Relaxed structures: P63/mmc Zr(10-10) on P42/mnm RuO2(110)

6 cells of Zr(10-10) on 5 of RuO2(110), with [1-210] along [1-10]; the film is strained by +0.9% and −2.4% in the plane and +0.9% along its normal. The learned potential PET-MAD placed the film on the substrate, for up to three pairs of terminations. DFT then relaxed up to 6 Å on each side of the interface, with the rest of the substrate held and the rest of the film rigid, and the same atoms of each slab alone.

The interface (O80Ru40Zr60), relaxed in r2SCAN+rVV10:
180
Lattice="0 6.3195 0 -15.5512 0 0 0 0 38.4" pbc="T T F"
O -12.445 0.005 6.694
O -9.335 0.005 6.694
O -6.225 0.005 6.694
O -3.115 0.005 6.694
O -0.004 0.005 6.694
Ru -13.998 0.001 7.786
Ru -10.888 0.001 7.786
Ru -7.778 0.001 7.786
Ru -4.668 0.001 7.786
Ru -1.557 0.001 7.786
O -13.995 1.961 7.818
O -10.885 1.961 7.818
O -7.775 1.961 7.818
O -4.664 1.961 7.818
O -1.554 1.961 7.818
O -13.994 4.363 7.817
O -10.883 4.363 7.817
O -7.773 4.363 7.817
O -4.663 4.363 7.817
O -1.553 4.363 7.817
Ru -15.549 3.162 7.962
Ru -12.439 3.162 7.962
Ru -9.329 3.162 7.962
Ru -6.218 3.162 7.962
Ru -3.108 3.162 7.962
O -12.439 0.001 9.076
O -9.329 0.001 9.076
O -6.219 0.001 9.076
O -3.109 0.001 9.076
O 0.002 0.001 9.076
O -12.442 3.159 9.832
O -9.332 3.159 9.832
O -6.222 3.159 9.832
O -3.111 3.159 9.832
O -0.001 3.159 9.832
Ru -12.44 0.002 11.016
Ru -9.329 0.002 11.016
Ru -6.219 0.002 11.016
Ru -3.109 0.002 11.016
Ru 0.001 0.002 11.016
O -13.995 1.221 11.031
O -10.885 1.221 11.031
O -7.774 1.221 11.031
O -4.664 1.221 11.031
O -1.554 1.221 11.031
Ru -13.996 3.16 11.046
Ru -10.886 3.16 11.046
Ru -7.776 3.16 11.046
Ru -4.666 3.16 11.046
Ru -1.555 3.16 11.046
O -13.994 5.1 11.032
O -10.884 5.1 11.032
O -7.774 5.1 11.032
O -4.664 5.1 11.032
O -1.553 5.1 11.032
O -12.441 3.16 12.265
O -9.331 3.16 12.265
O -6.221 3.16 12.265
O -3.11 3.16 12.265
O 0 3.16 12.265
O -12.441 0 12.966
O -9.331 0 12.966
O -6.221 0 12.966
O -3.11 0 12.966
O 0 0 12.966
Ru -6.221 3.16 14.148
Ru -13.996 0 14.231
Ru -10.893 0 14.23
Ru -7.786 0 14.216
Ru -4.655 0 14.216
Ru -1.548 0 14.23
O -13.996 1.929 14.192
O -10.894 1.922 14.171
O -7.786 1.931 14.184
O -4.655 1.931 14.183
O -1.548 1.922 14.17
Ru -12.439 3.16 14.159
Ru -9.347 3.16 14.166
Ru -3.094 3.16 14.166
Ru -0.002 3.16 14.159
O -13.996 4.39 14.193
O -10.894 4.398 14.17
O -7.786 4.389 14.184
O -4.655 4.389 14.183
O -1.548 4.398 14.17
O -12.408 0 15.446
O -9.367 0 15.429
O -6.221 0 15.409
O -3.074 0 15.429
O -0.033 0 15.446
O -12.401 3.161 16.099
O -9.419 3.161 16.113
O -6.221 3.161 16.057
O -3.024 3.161 16.113
O -0.041 3.161 16.099
O -7.785 1.212 17.249
O -4.656 1.212 17.25
Ru -13.997 3.161 17.16
Ru -7.807 3.161 17.162
Ru -4.635 3.161 17.163
O -7.785 5.11 17.249
O -4.657 5.11 17.25
O -13.997 1.226 17.31
O -13.997 5.096 17.31
Ru -6.221 0.002 17.442
Ru -10.932 3.161 17.384
Ru -1.51 3.161 17.384
Ru -9.354 0.001 17.538
Ru -3.088 0.002 17.539
Ru -15.523 0.002 17.587
Ru -12.471 0.001 17.586
O -10.914 1.226 17.897
O -1.528 1.226 17.897
O -10.914 5.096 17.897
O -1.528 5.096 17.897
O -9.367 3.161 18.826
O -6.221 3.162 18.805
O -3.075 3.161 18.826
O -15.436 3.161 18.861
O -12.557 3.161 18.86
Zr -7.96 1.541 19.295
Zr -4.482 1.541 19.296
Zr -7.96 4.782 19.295
Zr -4.482 4.782 19.296
Zr -13.997 1.538 19.399
Zr -13.997 4.785 19.399
Zr -11.067 0.002 19.805
Zr -1.375 0.002 19.806
Zr -10.981 3.162 20.155
Zr -1.461 3.162 20.155
Zr -6.222 0.002 21.23
Zr -6.222 3.162 21.151
Zr -8.916 0.001 22.128
Zr -3.528 0.001 22.129
Zr -13.999 0.001 22.223
Zr -13.998 3.16 22.455
Zr -8.735 3.16 22.464
Zr -3.71 3.16 22.464
Zr -11.388 1.582 23.124
Zr -1.056 1.582 23.125
Zr -11.388 4.742 23.124
Zr -1.056 4.741 23.125
Zr -6.222 1.536 23.627
Zr -6.222 4.792 23.625
Zr -13.998 1.578 25.134
Zr -8.814 1.578 25.134
Zr -3.63 1.578 25.134
Zr -13.998 4.738 25.134
Zr -8.814 4.738 25.134
Zr -3.63 4.738 25.134
Zr -11.406 0.004 26.134
Zr -6.222 0.004 26.134
Zr -1.039 0.004 26.134
Zr -11.406 3.163 26.134
Zr -6.222 3.163 26.134
Zr -1.039 3.163 26.134
Zr -14.002 3.157 27.944
Zr -8.819 3.157 27.944
Zr -3.635 3.157 27.944
Zr -14.002 6.317 27.944
Zr -8.819 6.317 27.944
Zr -3.635 6.317 27.944
Zr -11.409 1.578 28.934
Zr -6.226 1.578 28.934
Zr -1.042 1.578 28.934
Zr -11.409 4.738 28.934
Zr -6.226 4.738 28.934
Zr -1.042 4.738 28.934
Zr -13.999 1.567 30.683
Zr -8.815 1.567 30.683
Zr -3.631 1.567 30.683
Zr -13.999 4.727 30.683
Zr -8.815 4.727 30.683
Zr -3.631 4.727 30.683
Zr -11.41 3.155 31.645
Zr -6.226 3.155 31.645
Zr -1.042 3.155 31.645
Zr -11.41 6.315 31.645
Zr -6.226 6.315 31.645
Zr -1.042 6.315 31.645

The strained slab of P63/mmc Zr(10-10) alone (Zr60), relaxed in r2SCAN+rVV10:
60
Lattice="0 6.3195 0 -15.5512 0 0 0 0 25.6" pbc="T T F"
Zr -14.019 1.595 6.811
Zr -8.83 1.606 6.812
Zr -3.659 1.61 6.81
Zr -14.023 4.766 6.813
Zr -8.829 4.755 6.807
Zr -3.655 4.752 6.806
Zr -11.414 0.023 7.718
Zr -6.245 0.026 7.711
Zr -1.073 0.026 7.718
Zr -11.431 3.185 7.715
Zr -6.246 3.188 7.717
Zr -1.054 3.185 7.716
Zr -14.021 0.015 9.493
Zr -8.833 0.014 9.498
Zr -3.657 0.014 9.492
Zr -14.019 3.174 9.491
Zr -8.838 3.175 9.504
Zr -3.651 3.174 9.499
Zr -11.429 1.597 10.508
Zr -6.245 1.598 10.51
Zr -1.061 1.598 10.509
Zr -11.429 4.757 10.51
Zr -6.244 4.758 10.511
Zr -1.061 4.758 10.509
Zr -14.018 1.594 12.318
Zr -8.835 1.594 12.318
Zr -3.651 1.594 12.318
Zr -14.018 4.754 12.318
Zr -8.835 4.754 12.318
Zr -3.651 4.754 12.318
Zr -11.427 0.019 13.318
Zr -6.243 0.019 13.318
Zr -1.059 0.019 13.318
Zr -11.427 3.179 13.318
Zr -6.243 3.179 13.318
Zr -1.059 3.179 13.318
Zr -14.023 0.013 15.128
Zr -8.839 0.013 15.128
Zr -3.655 0.013 15.128
Zr -14.023 3.172 15.128
Zr -8.839 3.172 15.128
Zr -3.655 3.172 15.128
Zr -11.43 1.594 16.118
Zr -6.246 1.594 16.118
Zr -1.062 1.594 16.118
Zr -11.43 4.754 16.118
Zr -6.246 4.754 16.118
Zr -1.062 4.754 16.118
Zr -14.019 1.582 17.867
Zr -8.835 1.582 17.867
Zr -3.652 1.582 17.867
Zr -14.019 4.742 17.867
Zr -8.835 4.742 17.867
Zr -3.652 4.742 17.867
Zr -11.43 0.011 18.829
Zr -6.246 0.011 18.829
Zr -1.063 0.011 18.829
Zr -11.43 3.171 18.829
Zr -6.246 3.171 18.829
Zr -1.063 3.171 18.829
